Relaxed structures: amorphous Fe72Nb16B12

A learned potential made each cell by melting and quenching, and DFT then relaxed it at 0 K.

A cell of the glass, with its volume free (12 B, 72 Fe and 16 Nb atoms), relaxed in r2SCAN:
100
Lattice="10.6589 0 0 0 10.6589 0 0 0 10.6589" pbc="T T T"
Fe 1.276 2.911 0.107
Fe 6.55 2.716 0.299
Fe 1.248 6.258 0.421
Fe 9.161 6.434 0.416
Fe 10.323 8.545 0.401
Nb 10.563 0.332 0.679
Fe 3.994 2.608 0.714
Fe 5.362 4.792 0.715
Fe 6.769 6.948 0.806
Nb 3.996 6.845 0.88
Fe 2.716 0.484 1.019
Fe 5.652 9.149 1.143
Fe 7.496 0.416 1.187
Fe 9.173 2.388 1.176
Fe 1.969 8.665 1.273
Fe 2.767 4.396 1.77
Fe 7.853 4.392 1.757
Nb 10.559 4.654 1.799
Fe 8.368 8.826 1.807
Fe 5.284 1.022 2.151
Fe 1.037 2.076 2.277
B 7.372 2.29 2.277
Fe 10.583 7.455 2.4
B 6.266 5.663 2.454
Fe 5.686 3.527 2.628
Fe 8.329 6.484 2.79
Fe 3.813 8.214 2.787
Fe 9.117 0.654 2.937
Fe 1.975 6.355 3.04
B 5.004 9.784 2.959
Fe 0.429 9.902 3.007
Fe 2.874 10.397 3.338
Fe 4.365 5.443 3.4
B 1.824 8.481 3.431
Fe 7.013 10.248 3.414
Nb 3.552 2.436 3.617
Fe 1.471 4.019 3.839
Nb 6.176 7.696 3.774
Nb 9.322 2.935 3.89
Fe 8.969 8.545 4.055
Fe 6.465 1.861 4.166
Fe 7.202 4.828 4.235
Fe 10.049 5.611 4.203
Fe 1.078 1.428 4.465
Fe 0.444 7.733 4.804
B 8.087 0.831 4.975
Fe 9.895 10.537 5.025
Nb 3.345 7.512 5.083
B 2.944 0.835 5.243
Nb 4.835 10.111 5.18
Fe 5.356 3.725 5.278
B 1.174 5.819 5.312
Fe 3.06 4.979 5.443
Fe 1.771 9.714 5.493
B 8.941 4.561 5.648
Fe 8.097 6.814 5.566
Fe 7.469 9.426 5.721
Fe 5.423 5.925 5.791
Fe 7.823 2.757 5.934
Fe 0.344 3.756 5.875
B 6.647 0.856 6.032
Fe 2.63 2.767 6.121
Fe 4.77 1.761 6.309
Fe 10.057 6.038 6.749
Fe 10.057 8.885 6.685
Fe 5.791 7.949 6.763
Nb 0.451 1.192 6.939
Fe 7.316 4.966 6.897
Fe 1.578 7.426 6.887
Fe 3.078 0.479 7.294
Nb 8.537 0.537 7.357
Fe 1.654 5.148 7.449
Fe 3.655 8.833 7.388
Fe 4.282 4.044 7.501
Fe 9.41 3.575 7.632
Fe 3.838 6.491 7.617
Fe 8.023 8.044 7.694
Nb 5.864 10.357 7.931
Fe 1.492 9.509 7.997
Nb 6.549 2.664 8.202
Fe 1.704 2.963 8.325
Nb 5.867 5.736 8.92
Fe 8.419 5.895 8.861
Nb 10.563 7.425 8.921
Fe 3.951 1.86 9.042
Fe 10.085 10.037 9.013
Fe 10.166 1.994 9.333
Fe 1.696 0.805 9.43
Fe 0.122 4.781 9.384
Fe 2.539 7.546 9.358
Fe 5.23 8.213 9.433
B 5.006 3.645 9.628
Fe 8.018 1.083 9.716
Nb 3.018 4.743 9.742
Fe 3.521 9.838 9.706
Fe 8.651 3.777 10
Nb 7.85 9.091 10.01
B 1.344 9.405 10.042
Fe 5.518 0.471 10.37
B 7.372 5.202 10.604

A cell of the glass, with its volume free (12 B, 72 Fe and 16 Nb atoms), relaxed in r2SCAN:
100
Lattice="10.657 0 0 0 10.657 0 0 0 10.657" pbc="T T T"
Fe 7.239 2.652 0.041
Fe 0.774 1.958 0.146
Fe 4.069 9.749 0.067
Fe 3.557 5.624 0.159
Fe 10.401 8.544 0.212
Fe 4.739 2.975 0.547
Fe 6.81 9.479 0.699
Fe 7.875 4.813 0.811
Fe 2.413 3.649 1.003
Fe 6.161 6.998 1.146
B 7.231 0.947 1.208
Fe 10.589 3.901 1.249
Fe 8.599 7.247 1.286
Fe 1.835 9.021 1.343
Fe 2.783 0.919 1.404
Nb 1.096 6.353 1.366
Fe 3.714 7.564 1.379
Fe 0.191 0.092 1.492
Fe 9.161 1.948 1.725
Fe 5.029 5.02 1.972
B 5.326 8.91 1.951
Fe 5.293 0.745 2.064
B 3.108 5.623 2.422
Fe 8.367 10.328 2.403
Nb 6.685 3.114 2.518
Fe 1.198 2.086 2.8
Fe 9.501 5.296 2.772
Fe 3.601 9.574 2.79
Fe 3.764 3.113 2.875
Fe 7.178 5.748 2.97
Fe 7.272 8.236 3.008
Nb 10.349 8.538 2.967
B 1.541 10.37 2.998
Fe 1.383 4.637 3.334
Nb 4.984 7.205 3.632
Fe 9.875 3.035 3.747
Nb 2.248 7.524 3.744
Fe 10.155 0.487 3.868
B 0.243 6.385 3.929
Fe 5.787 9.976 3.968
B 5.749 4.724 4.113
Fe 7.365 1.209 4.184
Nb 3.319 0.897 4.3
Fe 3.821 5.109 4.471
Fe 8.802 6.832 4.5
Fe 5.272 2.678 4.704
Fe 8.421 9.385 4.733
Nb 7.847 4.058 4.939
Fe 2.46 3.358 5.021
Fe 1.469 9.85 4.983
Fe 10.341 4.852 5.333
Fe 3.73 9.106 5.339
Fe 6.649 6.422 5.367
Fe 1.761 5.881 5.607
Fe 0.025 7.767 5.567
Fe 9.056 1.698 5.731
Nb 0.902 1.679 5.956
Fe 6.087 8.589 6.035
Fe 4.114 6.851 6.18
Fe 5.106 0.141 6.265
Fe 10.09 10.059 6.339
Fe 7.504 0.047 6.544
Fe 6.702 2.366 6.584
B 3.332 4.81 6.7
Fe 8.393 5.759 6.807
Nb 5.624 4.683 6.902
Fe 1.986 8.179 6.887
Nb 3.808 2.28 7.036
Fe 8.395 8.239 6.979
Fe 1.475 4.062 7.121
Fe 2.524 10.588 7.224
Nb 9.705 3.513 7.548
B 2.272 5.914 7.702
Nb 0.037 6.412 7.679
Fe 4.213 8.744 7.892
B 5.865 1.036 7.969
Fe 6.606 6.882 8.066
B 8.659 9.995 8.131
Fe 10.198 0.891 8.194
B 4.443 0.116 8.407
Fe 10.449 8.916 8.41
Fe 7.858 1.576 8.487
Fe 1.44 2.227 8.546
Fe 4.073 6.246 8.491
Fe 6.484 9.691 8.54
Fe 7.684 4.461 8.842
Fe 5.691 2.898 8.869
Fe 3.467 3.959 8.995
Fe 8.179 8.239 9.516
Fe 1.213 4.595 9.605
Nb 2.136 7.51 9.576
Fe 3.459 1.529 9.702
Nb 1.463 10.363 9.76
Fe 9.461 2.967 9.947
Fe 5.276 7.806 9.865
Fe 5.739 5.052 10.012
Nb 9.676 5.926 9.985
Fe 5.873 0.741 10.14
B 7.306 6.426 10.081
Nb 8.925 0.141 10.336

A cell of the glass, with its volume free (12 B, 72 Fe and 16 Nb atoms), relaxed in r2SCAN:
100
Lattice="10.6694 0 0 0 10.6694 0 0 0 10.6694" pbc="T T T"
Fe 9.361 4.134 0.088
Fe 10.164 1.313 0.166
Fe 6.014 6.519 0.423
Fe 5.83 1.819 0.539
B 5.542 8.5 0.508
Fe 7.818 8.578 0.477
Nb 1.067 5.363 0.606
Fe 1.871 1.68 0.755
Fe 6.656 4.145 0.916
Fe 3.871 3.485 1.063
Nb 3.68 9.877 1.211
Fe 3.801 7.355 1.299
Fe 10.204 7.966 1.358
Fe 0.995 10.033 1.437
Nb 8.376 6.207 1.6
Fe 0.12 3.156 1.739
Fe 9.248 10.251 1.664
Nb 8.227 2.152 1.946
Nb 6.492 10.335 1.982
Fe 3.976 1.405 2.389
B 9.284 4.285 2.356
Fe 6.069 7.921 2.432
Fe 2.784 5.531 2.505
Fe 1.622 7.76 2.462
Fe 2.133 3.12 2.799
Nb 5.293 5.513 2.764
Fe 5.764 2.85 2.872
Fe 0.058 1.135 2.98
Fe 8.403 8.515 3.103
B 3.975 3.735 3.32
Fe 7.468 4.307 3.345
Fe 0.477 5.16 3.286
B 10.132 7.04 3.307
Fe 2.245 0.124 3.449
Fe 8.492 0.36 3.826
B 9.141 5.472 3.836
Fe 6.058 0.872 4.031
Nb 3.79 7.898 3.969
Nb 0.048 9.308 4.064
Fe 9.517 3.268 4.19
Fe 7.22 6.625 4.152
Fe 1.257 6.967 4.649
Fe 6.507 9.206 4.625
Fe 0.977 2.598 4.706
Fe 4.203 10.246 4.834
Nb 3.581 2.082 4.968
Fe 7.54 2.493 5.071
Nb 2.818 4.908 5.055
Fe 5.519 4.018 5.204
Fe 9.438 7.084 5.342
Fe 5.169 6.405 5.456
B 7.501 0.456 5.591
Fe 7.989 4.898 5.663
Fe 2.208 9.008 5.711
Fe 8.787 9.447 5.749
Fe 9.769 1.212 5.829
Fe 1.645 0.629 5.88
Fe 10.664 4.833 5.855
Fe 5.656 1.443 6.253
Fe 7.235 7.583 6.399
Fe 3.005 6.964 6.657
Fe 4.736 8.516 6.655
Fe 1.751 3.247 6.807
B 7.66 1.548 7.017
Fe 0.08 9.909 7.055
Fe 9.161 3.208 7.247
Nb 0.432 7.183 7.225
B 1.832 5.191 7.321
Fe 6.673 3.444 7.404
Fe 6.242 5.758 7.408
Nb 6.719 9.97 7.433
Nb 3.752 0.103 7.603
Fe 4.018 2.722 7.574
Fe 8.809 5.817 7.674
Fe 3.982 5.133 7.821
Fe 8.955 8.385 7.931
Fe 2.078 8.918 8.15
Fe 9.013 0.669 8.331
Nb 1.076 1.52 8.473
Fe 0.199 4.542 8.576
Fe 5.996 1.47 8.707
Fe 1.98 6.323 9.017
Fe 6.945 7.556 9.026
B 9.861 2.657 9.193
Nb 4.197 7.888 9.184
B 5.462 5.88 9.261
B 7.914 9.48 9.297
Fe 2.482 3.741 9.359
Fe 7.522 5.165 9.543
Fe 5.268 3.742 9.564
Fe 7.8 2.725 9.67
Fe 9.821 6.705 9.806
Nb 10.302 9.482 9.823
Fe 3.809 1.609 9.929
Fe 5.699 10.062 9.881
Fe 2.228 10.397 9.924
B 0.569 3.143 10.242
Fe 7.836 0.442 10.441
Fe 3.771 5.537 10.538
Fe 1.735 8.029 10.654

A cell of the glass, with its volume free (12 B, 72 Fe and 16 Nb atoms), relaxed in r2SCAN:
100
Lattice="10.65 0 0 0 10.65 0 0 0 10.65" pbc="T T T"
B 3.263 3.072 0.075
Fe 0.98 2.906 0.189
Fe 2.714 5.008 0.375
Fe 7.856 6.138 0.598
Fe 6.39 8.164 0.618
Nb 9.46 9.721 0.582
Fe 1.401 9.69 0.682
Fe 9.181 3.958 0.762
Fe 4.158 9.81 0.791
Fe 2.478 1.186 0.916
Fe 3.962 7.001 0.94
Fe 1.2 7.113 0.893
B 0.442 0.934 0.998
Fe 4.979 4.05 1.101
Fe 9.235 1.409 1.577
Fe 7.026 2.524 1.598
B 7.219 4.565 1.699
Nb 6.746 10.531 1.779
Fe 0.849 4.68 2.007
Fe 9.82 6.255 2.135
Fe 8.31 8.065 2.113
B 5.009 8.416 2.113
Fe 2.811 3.278 2.168
Fe 5.91 6.336 2.176
Fe 2.65 8.468 2.223
Fe 4.56 1.562 2.345
B 2.875 10.52 2.417
Fe 0.584 2.376 2.578
Fe 0.771 10.646 2.79
Fe 3.47 5.418 2.877
Fe 0.045 8.4 2.887
B 8.009 1.385 3.242
Fe 6.014 4.195 3.295
Fe 4.623 10.001 3.37
Fe 9.059 10.272 3.378
Nb 9.071 3.506 3.462
Fe 1.477 6.634 3.525
Fe 7.828 5.946 3.564
Fe 4.1 7.472 3.703
Fe 2.646 1.415 3.837
Nb 6.554 8.232 3.927
Fe 6.267 2.072 3.952
Fe 4.066 3.375 4.395
Nb 1.486 4.214 4.636
Nb 2.296 9.362 4.618
Fe 7.018 10.537 4.644
Fe 8.969 8.04 4.731
B 10.595 9.618 4.698
Nb 0.329 1.288 5.09
Fe 9.734 5.773 5.067
Nb 5.266 5.714 5.173
Nb 4.764 0.772 5.479
Fe 8.124 1.869 5.462
Fe 7.586 4.347 5.481
Fe 2.794 6.685 5.606
Fe 0.527 7.67 5.557
Fe 4.645 8.614 5.748
Fe 8.939 10.145 5.998
Fe 2.762 2.517 6.123
Fe 9.977 3.543 6.085
Fe 7.474 6.673 6.233
Fe 5.611 3.109 6.396
Fe 2.733 0.128 6.574
Fe 6.957 9.04 6.658
B 1.258 3.691 6.96
Fe 3.436 4.697 6.956
B 8.985 5.147 6.994
Nb 0.52 9.867 7.19
Nb 0.718 5.865 7.447
Fe 9.393 7.607 7.391
Fe 2.722 8.305 7.417
Fe 6.866 0.803 7.491
Fe 9.471 1.318 7.495
Fe 4.816 6.906 7.534
Fe 7.893 3.226 7.593
Fe 6.336 5.04 7.746
Fe 4.916 9.879 7.809
Fe 1.357 1.741 7.896
Fe 4.138 1.904 7.913
B 6.159 2.683 8.512
Fe 8.846 9.773 8.563
Nb 10.12 3.524 8.696
Nb 7.143 7.667 8.847
Fe 2.14 3.883 8.879
Fe 8.529 5.559 8.937
Fe 4.537 4.006 9.149
Fe 2.78 6.483 9.168
Fe 0.824 8.262 9.225
Nb 2.779 10.341 9.176
Fe 0.159 0.628 9.616
B 2.734 1.938 9.565
Fe 4.56 8.268 9.561
Fe 6.471 10.025 9.709
Nb 8.051 1.515 9.874
Fe 6.989 3.9 10.118
Fe 5.54 5.967 10.075
Fe 0.313 5.421 10.229
Fe 9.506 7.42 10.162
Nb 5.091 1.542 10.325
B 2.66 8.263 10.489
